Relaxed point defects in Sr2SnO3 (P21/c)

Each is one defect in a periodic cell, named by the atoms that it adds and removes. Nearby atoms may have rearranged, and its site needn't be the most stable one. Unless it was free, the lattice is the bulk crystal's, which may come from another functional.

Sn in place of one O atom (O47Sn17Sr32, charge +2), loosely relaxed in r2SCAN:
96
Lattice="0.1525 -10.6199 -7.4533 -0.1525 -10.6199 7.4533 -10.6707 0 -7.4591" pbc="T T T"
O -9.176 -8.308 -12.108
O -9.418 -11.389 -12.038
Sr -6.973 -11.967 -11.39
Sr -9.74 -13.646 -10.673
O -6.666 -9.852 -9.992
Sr -9.365 -9.848 -9.922
Sn -9.304 -6.276 -9.779
O -7.284 -6.558 -9.737
O -5.628 -12.716 -9.524
O -8.391 -12.211 -9.231
Sr -6.626 -14.854 -8.732
O -2.985 -11.73 -8.695
O -9.429 -18.315 -8.456
O -9.446 -15.172 -8.536
O -9.279 -4.53 -8.519
Sn -6.677 -11.4 -8.368
O -9.542 -7.7 -8.278
Sr -6.625 -8.093 -7.944
Sr -9.352 -13.108 -6.984
Sr -3.965 -13.114 -6.991
Sr -9.212 -2.509 -6.989
O -6.499 -13.458 -6.606
O -6.684 -16.623 -6.547
Sr -9.377 -16.791 -6.375
Sr -3.897 -6.154 -6.369
O -6.64 -6.103 -6.304
Sn -9.277 -9.754 -6.236
Sr -9.384 -6.181 -6.231
Sn -3.867 -9.683 -6.115
O -1.826 -9.437 -6.07
Sn -9.368 -20.442 -6.031
O -7.349 -9.232 -5.865
O -8.741 -14.737 -5.254
Sn -6.721 -14.967 -5.185
Sn -1.331 -15.034 -5.158
O -3.333 -14.696 -5.215
Sn -6.653 -4.319 -5.2
O -3.26 -4.129 -5.167
O -8.678 -4.005 -5.092
Sr -1.321 -11.522 -4.918
Sr -6.619 -11.388 -4.904
O -9.909 -8.34 -4.904
O -9.303 -11.413 -4.813
O -3.922 -11.355 -4.744
O -4.036 -8.172 -4.687
O -4.161 -18.88 -4.524
Sr -1.275 -7.79 -4.293
Sr -6.485 -7.671 -4.312
Sr -6.722 -18.453 -4.16
Sr -9.48 -13.482 -3.271
Sr -3.914 -13.402 -3.165
Sr -3.693 -2.765 -3.093
O -1.396 -13.021 -2.783
O -6.669 -9.763 -2.788
Sr -9.458 -9.696 -2.786
O -6.315 -12.863 -2.741
O -1.373 -9.81 -2.684
Sr -3.983 -9.689 -2.614
O -7.499 -6.25 -2.575
Sn -9.538 -6.201 -2.452
Sr -4.067 -20.486 -2.439
Sn -4.022 -16.851 -2.387
Sn -4.007 -6.182 -2.351
O -2.011 -17.122 -2.279
O -2.009 -6.503 -2.341
O -8.782 -11.802 -1.618
Sn -6.841 -11.394 -1.507
Sr -6.68 -15.058 -1.353
O -3.479 -11.672 -1.252
Sn -1.442 -11.519 -1.332
Sn -1.145 -0.865 -1.335
Sr -1.281 -4.459 -1.124
O -4.021 -15.136 -1.011
Sr -1.447 -15.09 -1.018
O -3.931 -4.545 -0.989
O -4.306 -18.322 -0.949
O -4.279 -7.704 -0.923
Sr -6.814 -7.747 -0.846
Sr -1.297 -18.77 -0.614
Sr -1.392 -8.087 -0.565
O -6.667 -13.719 0.612
Sr -4.23 -13.106 0.642
O -1.092 -2.933 0.895
O -1.379 -16.75 1.012
O -1.098 -13.543 0.978
Sn -6.652 -10.34 0.958
O -1.485 -6.093 0.974
Sr -4.155 -6.152 1.102
O -2.167 -9.445 1.297
Sn -4.093 -9.777 1.602
Sn -1.394 -15.032 2.394
Sr -1.306 -11.451 2.551
O -3.809 -11.419 2.819
Sr -1.556 -7.793 3.151
O -1.207 -12.978 4.647
O -1.412 -9.79 4.733

Sn in place of one O atom (O47Sn17Sr32, charge +4), loosely relaxed in r2SCAN:
96
Lattice="0.1525 -10.6199 -7.4533 -0.1525 -10.6199 7.4533 -10.6707 0 -7.4591" pbc="T T T"
O -9.076 -8.356 -12.16
O -9.463 -11.395 -12.113
Sr -7.063 -11.917 -11.309
Sr -9.732 -13.684 -10.675
O -6.665 -9.839 -9.964
Sr -9.386 -9.811 -9.909
Sn -9.247 -6.228 -9.75
O -5.698 -12.751 -9.539
O -8.446 -12.149 -9.25
Sr -6.577 -14.926 -8.664
O -3.043 -11.717 -8.744
O -9.442 -18.361 -8.459
O -9.431 -15.192 -8.542
O -9.247 -4.504 -8.464
Sn -6.691 -11.421 -8.357
O -9.49 -7.665 -8.276
Sr -6.59 -8.088 -7.979
Sr -9.393 -13.108 -7.003
Sr -3.92 -13.148 -6.987
Sr -9.432 -2.462 -7.023
O -6.459 -13.514 -6.596
O -6.736 -16.784 -6.465
Sr -9.382 -16.802 -6.371
Sr -3.867 -6.202 -6.373
O -6.544 -5.846 -6.357
Sn -9.278 -9.713 -6.272
Sr -9.365 -6.127 -6.233
Sn -9.367 -20.482 -6.06
Sn -3.856 -9.703 -6.147
O -1.805 -9.453 -6.082
O -7.348 -9.16 -5.915
O -8.746 -14.733 -5.289
Sn -6.735 -15.002 -5.158
Sn -1.326 -15.03 -5.208
O -3.321 -14.736 -5.185
O -8.566 -3.864 -5.157
Sn -6.57 -4.213 -5.084
O -3.263 -4.24 -5.074
Sr -6.614 -11.38 -5.042
Sr -1.363 -11.529 -4.891
O -9.308 -11.395 -4.858
O -9.907 -8.306 -4.927
O -3.935 -11.366 -4.757
O -4.05 -8.192 -4.723
Sr -1.301 -7.805 -4.304
Sr -6.482 -7.654 -4.31
Sr -6.725 -18.384 -4.154
Sr -9.483 -13.501 -3.308
Sr -3.935 -13.425 -3.186
Sr -3.741 -2.77 -3.099
O -6.42 -12.967 -2.912
O -1.381 -13.064 -2.801
Sr -9.522 -9.687 -2.844
O -6.727 -9.738 -2.848
O -1.355 -9.832 -2.718
Sr -3.966 -9.703 -2.643
Sr -4.084 -20.477 -2.527
Sn -4.019 -16.854 -2.39
O -7.419 -6.366 -2.432
Sn -9.464 -6.233 -2.429
O -1.997 -17.118 -2.332
O -2.062 -6.58 -2.33
Sn -4.061 -6.267 -2.308
O -7.369 -17.071 -2.238
Sn -6.907 -11.438 -1.765
O -8.848 -11.809 -1.65
Sn -1.421 -11.537 -1.375
Sn -1.205 -0.863 -1.36
O -3.46 -11.689 -1.301
Sr -6.685 -15.015 -1.176
Sr -1.329 -4.511 -1.181
Sr -1.398 -15.142 -1.073
O -4.261 -18.345 -0.965
O -4.03 -15.151 -1.008
O -3.98 -4.597 -0.998
O -4.354 -7.813 -0.847
Sr -6.883 -7.934 -0.743
Sr -1.337 -18.779 -0.645
Sr -1.348 -8.103 -0.555
Sr -3.834 -13.193 0.643
Sn -6.511 -11.004 0.832
O -1.208 -2.922 0.811
O -6.429 -13.145 0.894
O -1.377 -16.762 1.001
O -1.21 -13.561 0.964
O -1.482 -6.101 0.953
Sr -4.187 -6.188 1.131
O -2.136 -9.462 1.293
Sn -4.066 -9.818 1.456
Sn -1.383 -15.073 2.398
Sr -1.294 -11.435 2.58
O -3.854 -11.453 2.722
O -4.455 -8.322 2.743
Sr -1.547 -7.779 3.102
O -1.226 -12.993 4.651
O -1.449 -9.804 4.682

Sn in place of one O atom (O47Sn17Sr32, charge -2), loosely relaxed in r2SCAN:
96
Lattice="0.1525 -10.6199 -7.4533 -0.1525 -10.6199 7.4533 -10.6707 0 -7.4591" pbc="T T T"
Sn -9.307 -9.705 -13.272
O -9.514 -11.423 -11.881
O -9.168 -8.242 -11.703
Sr -6.984 -11.875 -11.422
Sr -9.75 -13.619 -10.689
O -6.648 -9.825 -9.885
Sr -9.356 -9.854 -9.799
Sn -9.276 -6.248 -9.788
O -5.571 -12.669 -9.571
O -7.27 -6.543 -9.585
O -8.317 -12.283 -9.209
Sr -6.709 -14.836 -8.763
O -2.967 -11.7 -8.678
O -9.492 -18.301 -8.628
O -9.509 -15.164 -8.568
O -9.263 -4.513 -8.389
Sn -6.623 -11.425 -8.336
O -9.661 -7.663 -8.324
O -4.124 -7.713 -8.327
Sr -6.561 -8.121 -7.91
O -6.719 -16.541 -7.048
Sr -9.326 -13.122 -6.996
Sr -3.956 -13.138 -6.996
Sr -9.146 -2.393 -6.975
O -6.507 -3.052 -6.719
Sr -9.204 -16.819 -6.551
O -6.436 -13.478 -6.534
Sr -9.394 -6.103 -6.286
O -6.654 -6.078 -6.277
Sr -3.92 -6.135 -6.301
Sn -9.328 -9.721 -6.155
Sn -4.038 -9.685 -6.069
O -2.047 -9.387 -6.055
O -7.34 -9.327 -5.938
O -8.76 -14.786 -5.351
Sn -1.388 -15.022 -5.166
O -3.398 -14.727 -5.201
Sn -6.721 -15.017 -5.106
Sn -6.673 -4.319 -5.117
O -8.696 -3.973 -5.102
Sr -1.34 -11.454 -4.944
Sr -6.681 -11.484 -4.823
O -9.332 -11.416 -4.793
O -3.993 -11.371 -4.685
O -9.668 -8.249 -4.749
O -4.204 -8.174 -4.638
Sr -6.652 -7.734 -4.356
Sr -1.172 -7.824 -4.3
Sr -6.7 -18.446 -4.059
O -6.698 -13.621 -3.465
Sr -9.343 -13.547 -3.297
Sr -4.041 -13.406 -3.16
Sr -3.667 -2.771 -3.097
O -1.424 -13.078 -2.897
O -6.752 -9.691 -2.785
Sr -9.375 -9.782 -2.651
O -1.404 -9.809 -2.686
O -7.573 -6.16 -2.73
Sr -4.017 -20.521 -2.578
Sr -4.028 -9.743 -2.57
Sn -9.602 -6.166 -2.573
O -1.961 -6.493 -2.408
Sn -3.964 -6.127 -2.432
Sn -4.036 -16.879 -2.345
O -2.021 -17.127 -2.22
O -8.614 -11.937 -1.658
Sn -1.358 -11.583 -1.429
Sn -6.665 -11.391 -1.371
Sr -6.731 -14.993 -1.287
O -3.338 -11.795 -1.312
Sn -1.126 -0.879 -1.282
O -4.251 -7.642 -1.051
Sr -1.238 -4.47 -1.121
O -4.069 -15.131 -1.006
Sr -1.483 -15.073 -1.021
Sr -6.79 -7.758 -1.038
O -3.835 -4.507 -1.036
Sr -1.315 -18.799 -0.55
Sr -1.467 -8.093 -0.548
Sr -4.264 -12.965 0.655
O -1.05 -13.539 0.949
O -1.189 -2.892 0.892
O -1.386 -16.739 1.028
O -1.468 -6.079 0.951
Sn -6.928 -10.047 1.062
Sr -4.325 -6.162 1.066
Sn -3.888 -9.737 1.438
O -1.754 -9.448 1.481
O -3.387 -14.686 2.229
Sn -1.36 -15.027 2.367
Sr -1.274 -11.499 2.626
O -3.761 -11.413 2.823
O -4.133 -8.235 2.89
Sr -1.471 -7.786 3.194
O -1.165 -13.006 4.737
O -1.39 -9.815 4.798

Sn in place of one O atom (O47Sn17Sr32, charge -4), loosely relaxed in r2SCAN:
96
Lattice="0.1525 -10.6199 -7.4533 -0.1525 -10.6199 7.4533 -10.6707 0 -7.4591" pbc="T T T"
O -9.575 -11.543 -12.03
O -9.042 -7.676 -11.383
Sr -9.769 -13.613 -10.68
Sr -9.3 -9.826 -10.151
O -6.645 -9.804 -9.947
Sn -9.191 -6.264 -9.878
O -5.641 -12.703 -9.699
O -8.376 -12.231 -9.265
Sr -6.737 -14.866 -8.773
O -2.939 -11.761 -8.737
O -9.628 -18.301 -8.619
O -9.463 -15.164 -8.564
Sn -6.653 -11.415 -8.467
O -4.179 -7.723 -8.362
O -9.529 -7.671 -8.338
O -9.271 -4.354 -8.074
Sr -6.671 -8.083 -7.939
O -6.594 -16.564 -7.112
Sr -9.32 -13.162 -6.997
Sr -3.916 -13.164 -6.999
Sr -9.286 -2.284 -6.895
Sr -9.087 -17.012 -6.465
O -6.413 -13.506 -6.531
O -6.317 -2.974 -6.43
Sn -9.771 -20.434 -6.259
Sr -3.934 -6.186 -6.305
O -6.715 -6.079 -6.273
Sr -9.362 -5.994 -6.299
Sn -9.36 -9.747 -6.105
Sn -4.127 -9.718 -6.112
O -7.363 -9.42 -5.991
O -2.158 -9.357 -6.036
O -8.736 -14.826 -5.36
Sn -1.382 -15.001 -5.186
O -3.4 -14.756 -5.16
Sn -6.698 -15.033 -5.1
Sr -1.385 -11.436 -4.967
Sn -6.585 -4.408 -4.983
O -8.569 -3.907 -4.969
O -9.339 -11.486 -4.78
Sr -6.701 -11.54 -4.789
O -4.038 -11.389 -4.688
O -4.369 -8.215 -4.694
O -9.622 -8.317 -4.63
Sr -6.788 -7.812 -4.379
Sr -1.073 -7.797 -4.405
Sr -7.144 -1.37 -4.192
Sr -6.626 -18.372 -4.018
O -6.673 -13.672 -3.471
Sr -9.35 -13.577 -3.276
Sr -3.708 -2.832 -3.154
Sr -4.064 -13.417 -3.12
O -1.454 -13.101 -2.91
O -6.693 -9.74 -2.782
O -1.351 -9.823 -2.75
O -7.605 -6.247 -2.691
Sr -4.022 -20.564 -2.605
Sr -3.981 -9.761 -2.648
Sn -9.63 -6.183 -2.556
Sr -9.363 -9.863 -2.444
O -1.878 -6.523 -2.435
Sn -3.88 -6.165 -2.404
O -2.058 -17.152 -2.276
Sn -4.08 -16.85 -2.349
O -7.304 -16.994 -2.089
O -8.465 -12.054 -1.621
Sn -1.294 -11.585 -1.467
Sn -1.086 -1.073 -1.488
O -3.278 -11.744 -1.323
Sn -6.586 -11.363 -1.243
Sr -1.115 -4.497 -1.156
Sr -6.87 -14.825 -1.123
Sr -6.578 -7.756 -1.099
Sr -1.447 -15.161 -1.008
O -4.046 -15.126 -0.991
O -4.081 -7.698 -1.008
O -3.765 -4.531 -1.044
Sr -1.405 -18.845 -0.576
Sr -1.357 -8.12 -0.582
Sr -4.125 -13.015 0.636
O -1.502 -16.801 0.943
O -1.084 -13.555 0.936
O -1.338 -2.856 0.873
O -1.45 -6.09 0.952
Sn -7.19 -9.798 1.051
Sr -4.27 -6.174 1.08
Sn -4.007 -9.744 1.405
O -1.893 -9.416 1.422
O -3.371 -14.755 2.244
Sn -1.338 -15.065 2.371
Sr -1.31 -11.494 2.529
O -3.83 -11.433 2.782
O -4.174 -8.26 2.89
Sr -1.454 -7.825 3.186
O -1.338 -13.219 4.366
O -1.417 -9.885 4.752

Sn in place of one O atom (O47Sn17Sr32, charge +1, atomic moments summing to 0.6 μB), loosely relaxed in r2SCAN:
96
Lattice="0.1525 -10.6199 -7.4533 -0.1525 -10.6199 7.4533 -10.6707 0 -7.4591" pbc="T T T"
Sn -9.256 -9.836 -13.464
O -9.122 -8.313 -12.051
O -9.477 -11.422 -11.982
Sr -7.014 -11.972 -11.405
Sr -9.751 -13.641 -10.674
O -6.666 -9.855 -9.984
Sr -9.359 -9.852 -9.927
Sn -9.288 -6.271 -9.802
O -7.27 -6.554 -9.739
O -5.639 -12.728 -9.556
O -8.389 -12.217 -9.219
Sr -6.621 -14.85 -8.729
O -3.01 -11.71 -8.713
O -9.43 -18.3 -8.465
O -9.449 -15.166 -8.509
O -9.273 -4.525 -8.517
Sn -6.659 -11.4 -8.38
O -9.547 -7.689 -8.302
Sr -6.616 -8.105 -7.954
Sr -9.338 -13.111 -6.982
Sr -3.962 -13.115 -6.997
Sr -9.223 -2.485 -6.981
O -6.488 -13.473 -6.596
O -6.678 -16.62 -6.537
Sr -9.37 -16.808 -6.36
Sr -3.915 -6.157 -6.362
Sr -9.378 -6.151 -6.258
O -6.653 -6.101 -6.306
Sn -9.281 -9.732 -6.197
Sn -3.955 -9.678 -6.104
O -1.938 -9.414 -6.072
O -7.325 -9.27 -5.888
Sn -6.714 -14.977 -5.175
Sn -1.343 -15.036 -5.167
O -8.736 -14.742 -5.247
O -3.348 -14.72 -5.233
Sn -6.65 -4.315 -5.199
O -3.262 -4.111 -5.206
O -8.677 -3.994 -5.096
Sr -1.339 -11.493 -4.941
Sr -6.636 -11.407 -4.872
O -9.301 -11.409 -4.796
O -9.78 -8.276 -4.834
O -3.957 -11.372 -4.748
O -4.104 -8.174 -4.653
Sr -1.282 -7.812 -4.298
Sr -6.554 -7.686 -4.312
Sr -6.689 -18.468 -4.17
Sr -9.483 -13.493 -3.258
Sr -3.932 -13.414 -3.179
Sr -3.695 -2.757 -3.114
O -1.404 -13.045 -2.823
O -6.703 -9.765 -2.763
O -6.323 -12.849 -2.695
O -1.389 -9.811 -2.692
Sr -9.453 -9.699 -2.74
Sr -4.02 -9.696 -2.591
O -7.506 -6.219 -2.574
Sr -4.043 -20.487 -2.541
Sn -4.015 -16.863 -2.389
O -2.006 -6.514 -2.354
Sn -9.545 -6.178 -2.447
Sn -4.005 -6.151 -2.404
O -2.007 -17.133 -2.247
O -8.81 -11.819 -1.618
Sn -1.442 -11.542 -1.373
Sn -6.872 -11.389 -1.443
Sr -6.675 -15.053 -1.348
O -3.469 -11.729 -1.318
Sn -1.163 -0.874 -1.314
Sr -1.285 -4.473 -1.131
O -4.316 -18.329 -0.954
O -4.033 -15.15 -1.014
Sr -1.456 -15.094 -1.006
O -4.321 -7.659 -0.996
O -3.921 -4.532 -1.005
Sr -6.825 -7.735 -0.854
Sr -1.301 -18.794 -0.585
Sr -1.368 -8.103 -0.57
O -6.67 -13.711 0.615
Sr -4.247 -13.051 0.641
O -1.117 -2.931 0.889
O -1.382 -16.757 1.03
O -1.071 -13.553 0.977
Sn -6.722 -10.279 1.019
O -1.467 -6.094 0.955
Sr -4.147 -6.185 1.082
O -1.938 -9.423 1.394
Sn -3.951 -9.774 1.482
Sn -1.4 -15.033 2.391
Sr -1.284 -11.47 2.577
O -3.764 -11.413 2.803
O -4.244 -8.26 2.857
Sr -1.496 -7.78 3.17
O -1.21 -12.997 4.68
O -1.384 -9.795 4.758

Sn in place of one O atom (O47Sn17Sr32, charge +3, atomic moments summing to 0.6 μB), loosely relaxed in r2SCAN:
96
Lattice="0.1525 -10.6199 -7.4533 -0.1525 -10.6199 7.4533 -10.6707 0 -7.4591" pbc="T T T"
O -9.42 -11.399 -12.092
O -9.135 -8.333 -12.149
Sr -6.993 -11.96 -11.352
Sr -9.733 -13.677 -10.687
O -6.657 -9.86 -9.987
Sr -9.372 -9.842 -9.929
Sn -9.292 -6.273 -9.788
O -5.644 -12.728 -9.52
O -8.404 -12.204 -9.254
Sr -6.603 -14.882 -8.715
O -3.002 -11.725 -8.72
O -9.445 -15.192 -8.544
O -9.274 -4.536 -8.522
O -9.415 -18.353 -8.443
Sn -6.689 -11.414 -8.361
O -9.528 -7.702 -8.295
Sr -6.619 -8.095 -7.963
Sr -9.379 -13.118 -7.002
Sr -3.948 -13.129 -6.997
Sr -9.282 -2.513 -7.014
O -6.479 -13.496 -6.609
O -6.71 -16.723 -6.487
Sr -9.386 -16.801 -6.365
Sr -3.888 -6.181 -6.385
O -6.6 -6.02 -6.352
Sn -9.268 -9.752 -6.26
Sr -9.38 -6.178 -6.246
Sn -9.39 -20.463 -6.055
Sn -3.857 -9.698 -6.136
O -1.807 -9.455 -6.086
O -7.343 -9.209 -5.874
O -8.745 -14.737 -5.277
Sn -6.73 -14.99 -5.174
Sn -1.32 -15.036 -5.187
O -3.32 -14.705 -5.211
Sn -6.631 -4.257 -5.221
O -3.271 -4.186 -5.129
O -8.659 -3.992 -5.131
Sr -6.617 -11.394 -4.952
Sr -1.338 -11.539 -4.911
O -9.91 -8.342 -4.928
O -9.31 -11.418 -4.84
O -3.926 -11.363 -4.757
O -4.034 -8.184 -4.711
O -4.191 -18.884 -4.598
Sr -1.299 -7.8 -4.305
Sr -6.477 -7.649 -4.324
Sr -6.721 -18.428 -4.172
Sr -9.484 -13.503 -3.29
Sr -3.916 -13.419 -3.18
Sr -3.712 -2.77 -3.103
O -1.387 -13.043 -2.794
O -6.344 -12.923 -2.809
O -6.68 -9.775 -2.781
Sr -9.469 -9.71 -2.824
O -1.363 -9.825 -2.71
Sr -3.978 -9.701 -2.633
Sr -4.077 -20.482 -2.471
O -7.471 -6.3 -2.516
Sn -4.024 -16.854 -2.398
Sn -9.515 -6.232 -2.436
O -7.423 -17.159 -2.287
O -2.01 -17.13 -2.305
O -2.038 -6.533 -2.344
Sn -4.037 -6.229 -2.326
O -8.8 -11.819 -1.635
Sn -6.854 -11.452 -1.588
Sn -1.431 -11.532 -1.352
Sn -1.162 -0.867 -1.351
Sr -6.681 -15.065 -1.291
O -3.471 -11.676 -1.272
Sr -1.3 -4.483 -1.153
Sr -1.431 -15.116 -1.052
O -4.298 -18.336 -0.971
O -4.019 -15.149 -1.013
O -3.964 -4.569 -1.001
O -4.302 -7.76 -0.872
Sr -6.849 -7.819 -0.817
Sr -1.306 -18.777 -0.635
Sr -1.374 -8.094 -0.573
O -6.637 -13.538 0.633
Sr -4.088 -13.152 0.629
O -1.179 -13.544 0.949
Sn -6.604 -10.525 0.921
O -1.129 -2.931 0.854
O -1.383 -16.759 1
O -1.481 -6.099 0.958
Sr -4.165 -6.158 1.119
O -2.131 -9.458 1.29
Sn -4.058 -9.767 1.539
Sn -1.398 -15.046 2.377
Sr -1.301 -11.454 2.557
O -3.85 -11.426 2.754
Sr -1.543 -7.789 3.129
O -1.218 -12.987 4.644
O -1.419 -9.803 4.706

Sn in place of one O atom (O47Sn17Sr32, charge -1, atomic moments summing to 0.6 μB), loosely relaxed in r2SCAN:
96
Lattice="0.1525 -10.6199 -7.4533 -0.1525 -10.6199 7.4533 -10.6707 0 -7.4591" pbc="T T T"
Sn -9.267 -9.74 -13.295
O -9.479 -11.404 -11.91
O -9.202 -8.263 -11.807
Sr -6.939 -11.878 -11.401
Sr -9.738 -13.617 -10.689
O -6.64 -9.826 -9.895
Sr -9.35 -9.839 -9.817
Sn -9.291 -6.24 -9.77
O -7.283 -6.553 -9.611
O -5.567 -12.673 -9.529
O -8.321 -12.268 -9.214
Sr -6.706 -14.853 -8.747
O -2.947 -11.716 -8.655
O -9.479 -18.315 -8.609
O -9.498 -15.167 -8.575
O -9.267 -4.523 -8.401
Sn -6.639 -11.425 -8.323
O -9.648 -7.67 -8.308
O -4.116 -7.708 -8.332
Sr -6.568 -8.106 -7.912
O -6.712 -16.573 -7.026
Sr -9.338 -13.123 -6.996
Sr -3.958 -13.138 -6.984
Sr -9.129 -2.417 -6.985
Sr -9.206 -16.814 -6.538
O -6.444 -13.468 -6.542
Sr -9.395 -6.122 -6.263
O -6.64 -6.082 -6.276
Sr -3.902 -6.125 -6.317
Sn -9.324 -9.729 -6.177
Sn -3.97 -9.679 -6.08
O -1.961 -9.408 -6.067
O -7.36 -9.289 -5.928
O -8.758 -14.781 -5.349
Sn -1.374 -15.021 -5.152
O -3.383 -14.708 -5.178
Sn -6.721 -14.996 -5.098
Sn -6.668 -4.317 -5.124
O -8.691 -3.98 -5.099
Sr -6.671 -11.465 -4.854
Sr -1.339 -11.485 -4.931
O -9.339 -11.414 -4.809
O -9.774 -8.287 -4.787
O -3.963 -11.361 -4.693
O -4.127 -8.164 -4.655
O -4.084 -18.859 -4.5
Sr -6.583 -7.721 -4.355
Sr -1.197 -7.801 -4.297
Sr -6.702 -18.435 -4.082
O -6.703 -13.597 -3.474
Sr -9.348 -13.526 -3.31
Sr -4.024 -13.387 -3.144
Sr -3.666 -2.778 -3.077
O -1.422 -13.058 -2.864
O -6.729 -9.696 -2.808
Sr -9.368 -9.777 -2.681
O -1.383 -9.8 -2.689
O -7.571 -6.183 -2.738
Sr -3.998 -9.739 -2.59
Sn -9.599 -6.181 -2.566
Sr -4.029 -20.514 -2.483
O -1.971 -6.476 -2.396
Sn -3.975 -6.156 -2.38
Sn -4.041 -16.864 -2.348
O -2.027 -17.121 -2.249
O -8.597 -11.92 -1.657
Sn -1.34 -11.559 -1.402
Sn -6.63 -11.427 -1.448
Sr -6.728 -15.009 -1.305
Sn -1.11 -0.876 -1.308
O -3.326 -11.722 -1.244
Sr -1.244 -4.456 -1.11
O -4.052 -15.112 -1
Sr -1.469 -15.073 -1.029
Sr -6.777 -7.76 -1.043
O -4.203 -7.691 -0.984
O -3.848 -4.523 -1.011
Sr -1.301 -18.778 -0.579
Sr -1.48 -8.077 -0.55
O -6.656 -13.692 0.711
Sr -4.254 -13.011 0.652
O -1.161 -2.896 0.902
O -1.381 -16.737 1.012
O -1.076 -13.526 0.95
Sn -6.871 -10.107 0.993
O -1.477 -6.08 0.971
Sr -4.32 -6.136 1.086
O -2.001 -9.449 1.413
Sn -4.044 -9.751 1.548
O -3.384 -14.7 2.262
Sn -1.353 -15.024 2.368
Sr -1.31 -11.475 2.602
O -3.827 -11.416 2.857
Sr -1.521 -7.794 3.174
O -1.176 -12.997 4.698
O -1.413 -9.809 4.771

Sn in place of one O atom (O47Sn17Sr32, charge -3, atomic moments summing to 0.5 μB), loosely relaxed in r2SCAN:
96
Lattice="0.1525 -10.6199 -7.4533 -0.1525 -10.6199 7.4533 -10.6707 0 -7.4591" pbc="T T T"
O -9.534 -11.424 -11.902
Sr -7.02 -11.909 -11.499
O -9.184 -7.898 -11.351
Sr -9.762 -13.611 -10.672
Sr -9.352 -9.857 -9.875
O -6.646 -9.84 -9.918
Sn -9.252 -6.338 -9.898
O -5.616 -12.717 -9.65
O -7.225 -6.505 -9.571
O -8.335 -12.275 -9.206
Sr -6.73 -14.853 -8.777
O -9.533 -18.319 -8.661
O -2.998 -11.72 -8.721
O -9.5 -15.18 -8.58
Sn -6.602 -11.445 -8.389
O -9.626 -7.663 -8.312
O -4.136 -7.724 -8.344
O -9.257 -4.363 -8.183
Sr -6.586 -8.123 -7.934
O -6.695 -16.567 -7.089
Sr -3.917 -13.174 -6.997
Sr -9.332 -13.144 -6.993
Sr -9.155 -2.327 -6.935
Sr -9.176 -16.884 -6.561
O -6.425 -3.02 -6.622
O -6.42 -13.511 -6.535
Sr -3.926 -6.163 -6.312
O -6.679 -6.083 -6.296
Sr -9.359 -6.02 -6.337
Sn -9.338 -9.733 -6.155
Sn -9.543 -20.401 -6.085
Sn -4.058 -9.715 -6.105
O -2.068 -9.397 -6.068
O -7.339 -9.387 -5.979
O -8.757 -14.815 -5.369
Sn -1.389 -15.011 -5.194
O -3.407 -14.771 -5.173
Sn -6.719 -15.049 -5.109
Sn -6.616 -4.35 -5.075
Sr -1.339 -11.451 -4.956
O -8.613 -3.899 -5.012
O -9.335 -11.457 -4.803
Sr -6.692 -11.526 -4.826
O -4.003 -11.391 -4.7
O -9.635 -8.279 -4.72
O -4.269 -8.202 -4.686
Sr -6.712 -7.772 -4.391
Sr -1.12 -7.842 -4.348
Sr -6.721 -18.437 -4.05
O -6.691 -13.667 -3.474
Sr -9.345 -13.616 -3.267
Sr -4.059 -13.427 -3.154
Sr -3.678 -2.806 -3.115
O -1.443 -13.098 -2.903
O -6.739 -9.71 -2.805
O -1.404 -9.825 -2.717
O -7.583 -6.193 -2.741
Sr -4.017 -20.527 -2.615
Sr -9.376 -9.827 -2.614
Sr -4.012 -9.75 -2.623
Sn -9.61 -6.179 -2.598
Sn -4.059 -16.879 -2.358
O -1.933 -6.52 -2.442
Sn -3.933 -6.148 -2.427
O -2.036 -17.145 -2.258
O -8.559 -11.977 -1.68
Sn -1.357 -11.592 -1.448
Sn -6.631 -11.396 -1.369
O -3.337 -11.787 -1.332
Sn -1.147 -0.949 -1.341
Sr -6.823 -14.959 -1.214
Sr -1.141 -4.503 -1.154
Sr -6.726 -7.767 -1.08
O -4.064 -15.141 -1.013
Sr -1.48 -15.11 -1.043
O -4.194 -7.675 -1.042
O -3.8 -4.531 -1.045
Sr -1.341 -18.819 -0.577
Sr -1.431 -8.098 -0.567
Sr -4.21 -12.992 0.646
O -1.079 -13.549 0.917
O -1.468 -6.089 0.95
O -1.308 -2.865 0.863
O -1.419 -16.761 0.981
Sn -6.977 -9.999 1.035
Sr -4.314 -6.189 1.069
Sn -3.906 -9.752 1.411
O -1.778 -9.452 1.451
O -3.378 -14.722 2.229
Sn -1.351 -15.054 2.339
Sr -1.274 -11.51 2.601
O -3.769 -11.431 2.8
O -4.134 -8.249 2.863
Sr -1.456 -7.798 3.169
O -1.213 -13.071 4.643
O -1.405 -9.844 4.769
